Relaxed structures from a DFT study of these cases:
- an O vacancy with added N near the interface of amorphous HfO2 on amorphous In3GaZn2O8
- an O vacancy near the interface of amorphous HfO2 on amorphous In3GaZn2O8

They can include metastable forms and reference structures, such as a clean host or a free molecule. Learned potentials proposed many of the starting structures, and made any amorphous part.

A periodic cell (Ga10Hf40In30NO159Zn20, charge +2, net moment 1 μB), relaxed in HSE06:
260
Lattice="11 0 0 0 11 0 0 0 26.6804" pbc="T T T"
O 4.32 5.831 0.318
In 1.714 9.301 0.285
O 5.069 0.049 0.534
O 3.475 8.334 0.719
Ga 0.828 4.12 0.759
O 10.498 5.429 0.891
In 9.642 1.857 0.978
Zn 5.077 1.921 1.1
O 0.409 7.823 1.122
O 7.015 5.352 1.425
Zn 6.909 7.45 1.429
O 7.438 9.691 1.469
O 8.865 7.39 1.581
In 9.624 9.427 1.812
O 0.596 2.635 1.913
O 0.709 10.244 1.925
In 1.888 0.98 1.995
O 1.936 5.095 1.977
In 4.841 9.554 1.982
In 3.667 6.552 2.116
Zn 7.222 0.429 2.304
In 8.89 5.289 2.322
O 3.563 2.189 2.412
Ga 0.738 6.498 2.402
O 9.239 0.433 2.497
O 6.431 2.295 2.536
Zn 5.964 4.149 2.459
O 9.156 3.227 2.746
O 5.377 7.658 2.759
O 3.12 10.444 2.955
Zn 3.028 3.842 3.274
O 2.127 7.383 3.268
O 4.609 5.057 3.435
O 10.503 5.956 3.642
O 5.791 10.721 3.552
In 1.553 9.27 3.731
Zn 4.268 0.906 3.809
O 10.279 9.109 3.899
Zn 7.79 2.417 3.976
In 10.997 3.403 3.968
O 7.897 5.617 4.217
O 0.676 1.306 4.272
In 9.962 0.134 4.533
In 5.778 6.574 4.646
In 9.24 7.384 4.649
O 1.855 3.954 4.778
O 7.284 8.086 4.856
O 8.028 0.659 4.969
In 6.657 9.929 5.317
O 3.503 1.393 5.456
O 9.781 3.629 5.606
O 7.068 3.051 5.681
O 3.857 6.867 5.705
Ga 8.071 4.627 5.818
O 1.873 9.185 5.784
In 1.548 1.26 6.205
In 2.625 5.226 6.224
O 6.307 5.467 6.315
O 4.739 9.725 6.27
O 10.727 0.023 6.516
O 9.887 7.903 6.536
Ga 3.414 8.44 6.516
Ga 4.268 0.43 6.829
Zn 5.5 3.543 6.823
Zn 0.312 9.134 6.943
In 7.614 1.391 6.986
O 7.433 10.323 7.22
O 5.566 1.54 7.428
O 8.799 5.275 7.413
O 0.982 5.463 7.414
O 3.84 4.193 7.486
In 10.53 3.92 7.623
O 2.735 0.364 7.816
O 0.864 2.267 7.919
Ga 9.096 7.018 7.893
O 9.102 2.254 8.071
Zn 6.427 5.966 8.139
O 3.031 8.126 8.332
In 10.35 0.527 8.539
O 7.505 7.505 8.699
O 6.391 4.015 8.772
O 0.542 9.686 8.854
Zn 1.217 6.375 9.062
In 7.045 9.576 9.089
O 10.307 6.974 9.274
Zn 2.119 2.012 9.392
In 2.654 9.957 9.362
Zn 5.423 1.185 9.452
In 4.397 4.336 9.521
O 4.929 10.261 9.554
O 7.302 1.176 9.691
In 8.064 3.311 9.741
O 9.079 9.968 9.714
O 10.085 4.211 9.765
O 5.309 6.298 9.81
O 4.019 2.372 9.913
O 2.689 5.454 10.143
Ga 10.528 8.713 10.218
In 3.594 7.327 10.254
O 10.489 1.15 10.485
O 1.305 7.699 10.639
O 2.333 0.411 10.756
Ga 9.79 5.845 10.81
In 6.958 6.933 11.067
O 6.583 8.946 11.099
In 8.574 0.551 11.183
O 1.704 2.916 11.191
O 8.024 5.169 11.15
O 9.127 7.575 11.361
O 3.496 8.904 11.543
Ga 5.073 9.928 11.537
In 10.674 2.99 11.579
O 8.591 2.653 11.729
Zn 0.757 0.298 11.83
In 3.585 1.826 11.947
O 10.932 9.543 11.984
O 5.38 0.688 12.096
In 2.14 4.742 12.085
O 10.944 5.162 12.138
O 4.106 3.941 12.23
In 1.486 8.176 12.686
O 5.735 6.465 12.782
Zn 8.134 4.171 12.9
O 8.129 10.637 12.945
O 10.861 1.433 13.147
In 9.262 8.746 13.068
Ga 5.025 4.922 13.425
O 2.357 6.352 13.445
O 2.715 0.971 13.648
O 5.237 9.738 13.614
O 6.415 2.321 13.757
O 10.784 7.453 13.849
N 6.507 3.614 13.872
O 1.298 3.818 13.932
Hf 6.515 0.288 14.029
Zn 5.937 7.934 14.017
Hf 0.155 5.55 14.342
O 7.823 8.103 14.315
Zn 3.428 10.256 14.31
O 9.3 4.667 14.357
O 2.264 8.686 14.604
Zn 9.779 0.773 14.71
Hf 1.213 1.964 14.689
O 4.433 5.271 15.159
O 8.083 0.403 15.384
Hf 3.099 6.953 15.394
O 0.448 10.928 15.394
Zn 8.517 6.852 15.496
O 10.405 2.492 15.638
O 4.884 7.942 15.688
O 4.807 2.367 15.896
O 1.568 5.73 15.964
Hf 5.817 4.003 16.137
O 5.812 10.84 16.119
O 7.223 5.502 16.198
O 10.102 5.984 16.236
O 3.077 10.544 16.244
O 2.275 2.223 16.396
O 7.501 2.823 16.414
Hf 9.229 3.952 16.372
Hf 1.283 9.723 16.69
Hf 4.184 0.961 17.034
O 7.595 7.892 17.113
Hf 5.783 8.97 17.145
Hf 7.756 0.949 17.289
O 2.398 7.82 17.263
O 10.735 8.312 17.406
O 10.976 4.117 17.679
Hf 0.627 6.446 17.662
O 9.437 10.703 17.697
Hf 1.803 3.331 17.932
O 5.634 4.457 18.162
O 8.524 4.692 18.229
Hf 7.073 6.1 18.173
O 9.191 2.066 18.324
O 5.939 1.311 18.393
O 5.298 7.429 18.434
Hf 8.999 8.84 18.377
O 4.455 9.989 18.463
O 7.171 10.033 18.492
O 1.286 10.725 18.466
O 3.433 2.132 18.684
O 2.12 5.179 18.742
O 0.894 2.119 19.201
Hf 10.437 0.587 19.27
Hf 3.605 8.194 19.436
Hf 9.903 3.704 19.481
O 10.646 5.976 19.514
O 8.249 7.197 19.489
Hf 5.257 2.968 19.57
O 1.528 7.785 19.797
O 9.989 9.515 20.026
Hf 5.89 10.696 20.021
Hf 2.472 0.779 20.1
O 6.896 2.757 20.525
Hf 1.488 5.819 20.645
O 3.645 6.586 20.646
O 4.557 1.131 20.707
O 8.646 4.623 20.744
O 2.721 9.819 20.745
O 9.805 1.974 20.752
O 5.036 9.065 20.882
O 0.645 0.243 21.02
O 0.413 4.049 21.027
Hf 9.276 6.442 21.13
O 4.377 3.824 21.159
Hf 0.709 9.137 21.219
O 7.321 10.716 21.348
O 2.316 2.019 21.711
O 0.089 7.052 21.898
Hf 0.307 2.214 22.104
O 8.059 7.704 22.119
Hf 7.508 3.672 22.151
Hf 4.346 5.616 22.318
O 6.375 5.365 22.369
O 2.222 5.698 22.532
Hf 3.887 9.237 22.624
Hf 4.16 2.229 22.695
Hf 8.222 9.624 22.667
O 1.965 8.635 22.827
O 10.231 9.476 22.807
O 4.22 0.127 23.12
O 8.79 5.38 23.095
O 6.203 2.453 23.267
O 8.922 2.684 23.323
O 4.784 7.481 23.277
O 4.014 4.106 23.646
O 0.604 0.743 23.734
O 0.443 3.315 23.829
Hf 7.251 6.697 23.827
Hf 1.325 6.94 23.834
O 8.629 10.993 24.25
O 7.278 8.75 24.253
O 3.22 1.891 24.575
Hf 9.736 4.262 24.586
Hf 7.543 1.761 24.71
Hf 10.516 10.309 24.71
O 3.742 9.283 24.848
O 6.14 0.27 24.947
O 10.913 5.979 24.899
O 5.733 5.871 24.981
O 2.812 6.367 25.012
O 0.597 8.566 25.248
Hf 4.134 0.186 25.294
Hf 1.176 1.949 25.283
O 8.025 3.586 25.489
O 8.397 6.351 25.488
Hf 3.841 4.388 25.622
Hf 4.471 7.465 25.613
Hf 7.293 9.952 26.09
O 10.861 0.612 26.214
O 10.587 3.154 26.21
O 9.299 9.21 26.218
O 2.152 3.573 26.28
Zn 6.74 4.761 26.301
O 5.264 3.235 26.398
Hf 10.022 7.174 26.373
O 2.39 0.358 26.526
O 6.059 8.34 26.534
O 7.957 1.019 26.643

A periodic cell (Ga10Hf40In30NO159Zn20, charge +1), relaxed in HSE06:
260
Lattice="11 0 0 0 11 0 0 0 26.6804" pbc="T T T"
O 4.331 5.799 0.305
In 1.727 9.272 0.274
O 5.086 0.033 0.518
O 3.486 8.306 0.707
Ga 0.827 4.105 0.763
O 10.499 5.415 0.897
In 9.638 1.843 0.972
Zn 5.092 1.896 1.114
O 0.417 7.802 1.114
O 7.04 5.325 1.421
Zn 6.908 7.413 1.421
O 7.426 9.696 1.473
O 8.86 7.377 1.557
In 9.612 9.413 1.799
O 0.612 2.612 1.915
O 0.702 10.231 1.897
In 1.903 0.961 1.956
O 1.943 5.09 1.966
In 4.859 9.534 1.964
In 3.672 6.537 2.103
In 8.907 5.278 2.345
Zn 7.223 0.414 2.355
O 3.578 2.158 2.436
Ga 0.744 6.486 2.406
O 9.241 0.42 2.487
O 6.463 2.289 2.525
Zn 5.971 4.136 2.452
O 5.385 7.638 2.748
O 9.181 3.214 2.762
O 3.119 10.421 2.912
Zn 3.04 3.833 3.256
O 2.133 7.385 3.255
O 4.622 5.044 3.425
O 10.497 5.988 3.643
O 5.764 10.706 3.563
In 1.531 9.271 3.69
Zn 4.212 0.853 3.857
O 10.255 9.098 3.881
Zn 7.793 2.441 3.989
In 0.024 3.334 3.997
O 7.902 5.604 4.237
O 0.678 1.255 4.296
In 9.939 0.114 4.526
O 1.866 3.983 4.742
In 5.771 6.567 4.658
In 9.23 7.383 4.664
O 7.277 8.086 4.842
O 8.005 0.664 4.947
In 6.628 9.919 5.322
O 3.474 1.273 5.53
O 9.814 3.645 5.622
O 3.826 6.873 5.649
O 7.08 3.068 5.702
O 1.85 9.294 5.735
Ga 8.1 4.631 5.853
In 2.612 5.229 6.217
In 1.539 1.042 6.25
O 6.333 5.5 6.345
O 4.742 9.663 6.322
Ga 3.346 8.431 6.494
O 10.658 10.966 6.512
O 9.908 7.852 6.551
Ga 4.261 0.35 6.933
Zn 5.519 3.55 6.863
In 7.619 1.383 6.98
Zn 0.321 9.101 6.963
O 7.449 10.311 7.198
O 5.564 1.526 7.408
O 3.856 4.228 7.481
O 8.83 5.229 7.463
O 1.036 5.436 7.492
In 10.595 3.897 7.651
O 2.744 0.212 7.94
O 0.872 2.173 7.915
Ga 9.177 6.957 7.939
O 9.112 2.257 8.051
Zn 6.374 5.997 8.173
O 2.808 8.037 8.211
In 10.327 0.522 8.537
O 7.564 7.466 8.742
O 6.351 4.038 8.799
O 0.479 9.701 8.847
Zn 1.508 6.638 8.985
In 7.045 9.542 9.058
O 10.43 6.94 9.291
Zn 5.439 1.239 9.433
Zn 2.167 1.822 9.351
In 4.322 4.396 9.521
In 2.621 9.671 9.533
O 5.06 10.289 9.54
O 7.317 1.234 9.666
In 8.04 3.319 9.734
O 9.035 9.964 9.715
O 10.05 4.168 9.791
O 4.004 2.392 9.89
O 5.301 6.34 9.868
Ga 10.511 8.722 10.219
O 2.694 5.574 10.264
O 10.452 1.123 10.491
O 1.345 7.981 10.676
O 2.363 0.335 10.774
Ga 9.817 5.819 10.791
In 7.032 6.945 11.008
In 8.532 0.518 11.171
O 1.668 2.856 11.187
O 8.034 5.16 11.226
In 3.837 7.04 11.224
O 6.681 8.969 11.175
O 9.173 7.572 11.316
O 3.621 9.021 11.536
Ga 5.187 10.027 11.491
In 10.631 2.95 11.558
O 8.549 2.605 11.749
Zn 0.757 0.31 11.804
In 3.593 1.84 11.926
O 10.804 9.617 12.034
O 5.472 0.794 12.082
In 2.063 4.673 12.105
O 4.055 3.974 12.17
O 10.929 5.153 12.155
O 5.477 6.588 12.638
In 1.33 8.239 12.738
Zn 8.014 4.012 12.952
In 9.147 8.774 13.021
O 8.095 10.724 13.001
O 10.867 1.43 13.15
O 2.609 6.498 13.164
Ga 5.007 4.927 13.379
O 2.751 1.027 13.663
O 5.257 9.871 13.666
O 10.703 7.428 13.824
N 6.388 3.754 13.972
O 1.281 3.852 13.98
Zn 5.878 8.029 13.955
Hf 6.455 0.459 14.06
O 7.753 7.882 14.135
O 5.798 2.452 14.331
Hf 0.019 5.518 14.327
Zn 3.411 10.293 14.311
O 9.244 4.567 14.368
O 2.246 8.71 14.559
Zn 9.761 0.708 14.704
Hf 1.187 1.951 14.685
O 4.368 5.315 15.112
Hf 3.121 6.997 15.339
O 8.048 0.413 15.413
O 0.443 10.892 15.375
Zn 8.451 6.851 15.51
O 10.395 2.431 15.641
O 4.887 8.019 15.655
O 1.513 5.857 15.809
Hf 5.849 4.005 16.015
O 5.731 0.065 16.132
O 7.165 5.531 16.235
O 10.05 5.962 16.21
O 3.071 10.525 16.253
O 2.281 2.093 16.393
Hf 9.238 3.896 16.391
O 7.473 2.826 16.489
Hf 1.279 9.729 16.719
O 4.575 2.923 17.057
O 7.609 7.974 17.052
Hf 5.783 9.018 17.147
Hf 4.137 0.937 17.164
O 2.404 7.821 17.232
Hf 7.747 0.961 17.332
O 10.737 8.29 17.394
O 0.074 4.115 17.593
Hf 0.636 6.417 17.602
O 9.448 10.727 17.701
Hf 1.903 3.28 17.918
O 8.623 4.727 18.196
Hf 7.136 6.1 18.188
O 9.211 2.101 18.297
O 5.771 4.707 18.433
O 5.298 7.562 18.409
Hf 9.008 8.859 18.364
O 5.955 1.267 18.492
O 4.423 10.091 18.464
O 7.166 10.051 18.481
O 1.27 10.729 18.491
O 2.149 5.165 18.693
O 3.314 1.993 18.854
O 0.836 2.174 19.19
Hf 10.441 0.611 19.276
Hf 5.215 3.045 19.391
Hf 9.996 3.72 19.447
Hf 3.603 8.229 19.439
O 10.686 5.939 19.484
O 8.309 7.231 19.483
O 1.528 7.784 19.783
O 9.992 9.52 20.024
Hf 5.892 10.749 20.064
Hf 2.451 0.749 20.22
O 6.799 2.758 20.484
Hf 1.519 5.816 20.607
O 3.657 6.598 20.601
O 9.776 2.003 20.742
O 8.669 4.602 20.694
O 4.524 1.077 20.798
O 2.698 9.782 20.779
O 5.025 9.081 20.874
O 0.596 0.243 21.054
O 4.323 3.804 21.09
O 0.425 4.06 21.051
Hf 9.299 6.413 21.118
Hf 0.689 9.115 21.223
O 7.342 10.717 21.372
O 2.275 2.017 21.787
O 0.103 7.038 21.874
Hf 0.252 2.227 22.133
Hf 7.52 3.615 22.064
O 8.062 7.671 22.101
Hf 4.37 5.568 22.241
O 6.397 5.313 22.345
O 2.253 5.703 22.501
Hf 3.887 9.204 22.635
Hf 4.172 2.22 22.659
Hf 8.227 9.585 22.668
O 1.961 8.618 22.844
O 10.234 9.438 22.819
O 4.187 0.101 23.141
O 8.823 5.366 23.06
O 6.223 2.426 23.241
O 8.959 2.662 23.292
O 4.794 7.441 23.255
O 4.044 4.103 23.615
O 0.586 0.741 23.741
O 0.449 3.326 23.849
Hf 7.267 6.651 23.804
Hf 1.346 6.91 23.823
O 8.636 10.963 24.238
O 7.288 8.708 24.252
O 3.241 1.905 24.586
Hf 9.725 4.269 24.581
Hf 7.56 1.738 24.674
Hf 10.52 10.294 24.716
O 6.149 0.25 24.925
O 10.934 5.964 24.901
O 3.765 9.255 24.851
O 5.762 5.848 24.98
O 2.821 6.341 25.011
O 0.599 8.55 25.249
Hf 4.14 0.178 25.279
Hf 1.179 1.946 25.279
O 8.02 3.56 25.46
O 8.431 6.291 25.458
Hf 3.847 4.354 25.597
Hf 4.491 7.431 25.598
Hf 7.288 9.944 26.09
O 10.869 0.604 26.216
O 10.583 3.145 26.215
O 9.296 9.195 26.217
O 2.154 3.563 26.284
Zn 6.741 4.722 26.302
O 5.263 3.216 26.41
Hf 10.031 7.156 26.369
O 2.397 0.336 26.512
O 6.065 8.321 26.54
O 7.97 1.003 26.612

A periodic cell (Ga10Hf40In30NO159Zn20, charge +1), relaxed in HSE06:
260
Lattice="11 0 0 0 11 0 0 0 26.6804" pbc="T T T"
O 4.326 5.822 0.318
In 1.72 9.295 0.291
O 5.072 0.046 0.543
O 3.48 8.326 0.722
Ga 0.832 4.113 0.768
O 10.502 5.423 0.899
In 9.643 1.852 0.988
Zn 5.08 1.917 1.116
O 0.415 7.814 1.128
O 7.02 5.348 1.433
Zn 6.913 7.445 1.437
O 7.44 9.686 1.477
O 8.869 7.383 1.587
In 9.626 9.421 1.82
O 0.604 2.629 1.925
O 0.713 10.234 1.93
In 1.89 0.971 2.01
O 1.941 5.089 1.983
In 4.843 9.548 1.987
In 3.671 6.544 2.115
Zn 7.227 0.425 2.316
In 8.896 5.28 2.332
O 3.568 2.177 2.431
Ga 0.742 6.491 2.41
O 9.245 0.425 2.506
O 6.443 2.292 2.545
Zn 5.978 4.144 2.476
O 9.16 3.217 2.751
O 5.377 7.651 2.762
O 3.12 10.433 2.966
Zn 3.035 3.837 3.283
O 2.133 7.379 3.268
O 4.613 5.051 3.435
O 10.504 5.955 3.648
O 5.79 10.716 3.555
In 1.551 9.261 3.741
Zn 4.263 0.89 3.837
O 10.277 9.1 3.905
Zn 7.796 2.41 3.999
In 0.004 3.384 3.981
O 7.895 5.604 4.221
O 0.684 1.286 4.279
In 9.958 0.125 4.547
In 5.772 6.57 4.657
In 9.236 7.374 4.657
O 1.86 3.951 4.781
O 7.281 8.081 4.846
O 8.026 0.654 4.98
In 6.652 9.923 5.32
O 3.511 1.367 5.489
O 9.776 3.615 5.602
O 7.058 3.037 5.702
O 3.851 6.858 5.707
Ga 8.061 4.613 5.827
O 1.864 9.164 5.79
In 1.554 1.225 6.221
In 2.626 5.213 6.244
O 6.306 5.46 6.316
O 4.736 9.703 6.274
O 10.725 0.007 6.52
O 9.882 7.89 6.542
Ga 3.405 8.425 6.535
Ga 4.27 0.4 6.877
Zn 5.493 3.515 6.863
In 7.599 1.377 7.024
Zn 0.307 9.12 6.957
O 7.442 10.303 7.212
O 8.802 5.258 7.411
O 0.97 5.455 7.413
O 5.559 1.523 7.458
O 3.847 4.205 7.511
In 10.528 3.907 7.632
O 2.714 0.306 7.819
O 0.868 2.255 7.919
Ga 9.095 6.997 7.9
O 9.112 2.252 8.064
Zn 6.403 5.954 8.143
O 2.995 8.086 8.339
In 10.342 0.518 8.544
O 7.5 7.485 8.691
O 6.383 4.01 8.787
O 0.526 9.676 8.859
Zn 1.221 6.397 9.052
In 7.031 9.544 9.073
O 10.305 6.957 9.278
Zn 2.095 1.999 9.413
In 2.638 9.924 9.392
Zn 5.422 1.144 9.539
O 4.933 10.206 9.49
O 7.318 1.189 9.649
In 4.387 4.32 9.566
O 9.065 9.961 9.702
In 8.057 3.315 9.756
O 10.061 4.204 9.776
O 5.305 6.29 9.8
O 3.993 2.349 9.884
O 2.664 5.461 10.138
Ga 10.511 8.703 10.226
In 3.6 7.308 10.28
O 10.472 1.155 10.485
O 1.29 7.72 10.651
O 2.319 0.406 10.759
Ga 9.77 5.836 10.829
In 6.946 6.926 11.082
O 6.597 8.947 11.098
In 8.553 0.544 11.165
O 1.681 2.911 11.202
O 8.008 5.162 11.193
O 9.124 7.578 11.353
O 3.487 8.917 11.513
Ga 5.075 9.914 11.526
In 10.652 2.99 11.604
O 8.57 2.641 11.744
Zn 0.743 0.303 11.826
O 5.387 0.688 11.921
In 3.603 1.833 11.946
O 10.905 9.554 11.985
O 4.098 3.971 12.133
In 2.127 4.739 12.087
O 10.937 5.162 12.143
O 5.612 6.542 12.712
In 1.448 8.186 12.697
O 8.148 10.672 12.949
Zn 8.072 4.096 12.97
In 9.229 8.761 13.062
O 10.858 1.427 13.154
Ga 5.099 4.893 13.341
O 2.282 6.349 13.448
O 5.222 9.814 13.593
O 2.733 1.003 13.658
O 6.25 2.288 13.8
O 1.291 3.814 13.947
O 10.744 7.471 13.864
Hf 6.532 0.375 14.033
N 6.456 3.684 13.976
Zn 5.892 7.98 13.98
Hf 0.158 5.564 14.342
O 7.785 8.052 14.265
Zn 3.426 10.274 14.313
O 9.323 4.648 14.36
O 2.279 8.687 14.581
Zn 9.775 0.744 14.712
Hf 1.202 1.961 14.693
O 4.444 5.322 15.094
O 8.088 0.357 15.404
Hf 3.114 6.937 15.367
O 0.447 10.9 15.385
Zn 8.524 6.87 15.491
O 10.382 2.464 15.643
O 4.879 7.986 15.676
Hf 5.861 4.007 16.024
O 1.578 5.732 15.965
O 4.714 2.464 16.089
O 7.265 5.515 16.224
O 10.11 5.99 16.239
O 5.806 10.892 16.152
O 3.078 10.531 16.25
O 2.207 2.163 16.433
Hf 9.232 3.946 16.365
O 7.514 2.803 16.452
Hf 1.288 9.72 16.699
Hf 4.176 0.935 17.085
O 7.603 7.918 17.104
Hf 5.793 8.978 17.14
Hf 7.756 0.943 17.3
O 2.402 7.819 17.264
O 10.741 8.309 17.42
O 10.988 4.104 17.675
Hf 0.638 6.445 17.655
O 9.449 10.699 17.71
Hf 1.813 3.318 17.943
O 5.681 4.493 18.2
O 8.55 4.684 18.241
Hf 7.082 6.072 18.168
O 5.947 1.302 18.441
O 9.198 2.05 18.358
O 5.297 7.454 18.425
Hf 8.999 8.837 18.381
O 4.454 10.005 18.481
O 7.177 10.034 18.511
O 1.294 10.726 18.482
O 3.429 2.13 18.725
O 2.124 5.179 18.748
O 0.892 2.125 19.227
Hf 10.442 0.581 19.285
Hf 3.614 8.199 19.43
Hf 5.276 2.997 19.538
Hf 9.918 3.694 19.481
O 10.659 5.973 19.519
O 8.258 7.194 19.491
O 1.536 7.788 19.808
O 9.992 9.51 20.043
Hf 5.897 10.707 20.036
Hf 2.48 0.779 20.124
O 6.891 2.761 20.54
Hf 1.496 5.819 20.642
O 3.655 6.588 20.645
O 4.555 1.123 20.737
O 9.806 1.972 20.777
O 8.665 4.615 20.757
O 2.726 9.816 20.763
O 5.043 9.064 20.89
O 0.649 0.241 21.039
O 0.422 4.05 21.043
Hf 9.285 6.439 21.121
O 4.383 3.82 21.156
Hf 0.715 9.135 21.225
O 7.324 10.719 21.371
O 2.319 2.021 21.733
O 0.093 7.05 21.906
Hf 0.311 2.218 22.113
O 8.067 7.697 22.126
Hf 7.517 3.666 22.154
Hf 4.355 5.606 22.305
O 6.384 5.36 22.373
O 2.233 5.699 22.533
Hf 3.893 9.232 22.625
Hf 4.173 2.225 22.688
Hf 8.23 9.616 22.674
O 1.971 8.632 22.839
O 10.238 9.471 22.822
O 4.223 0.121 23.134
O 8.796 5.373 23.109
O 6.212 2.451 23.283
O 8.928 2.679 23.341
O 4.788 7.473 23.284
O 4.022 4.104 23.645
O 0.61 0.739 23.748
O 0.447 3.314 23.845
Hf 7.26 6.688 23.83
Hf 1.331 6.934 23.833
O 7.286 8.742 24.261
O 8.633 10.986 24.262
O 3.228 1.892 24.584
Hf 9.739 4.259 24.598
Hf 7.549 1.758 24.72
Hf 10.521 10.305 24.719
O 10.92 5.976 24.907
O 3.748 9.279 24.858
O 6.146 0.264 24.956
O 5.744 5.864 24.987
O 2.815 6.362 25.019
Hf 4.139 0.184 25.299
Hf 1.182 1.944 25.293
O 0.601 8.562 25.257
O 8.033 3.577 25.511
O 8.405 6.343 25.497
Hf 3.847 4.379 25.62
Hf 4.476 7.457 25.611
Hf 7.298 9.945 26.097
O 10.865 0.609 26.227
O 10.594 3.148 26.223
O 9.304 9.204 26.228
O 2.158 3.571 26.289
Zn 6.741 4.754 26.31
O 5.267 3.226 26.407
Hf 10.028 7.169 26.379
O 2.394 0.353 26.535
O 6.062 8.334 26.542
O 7.961 1.01 26.653
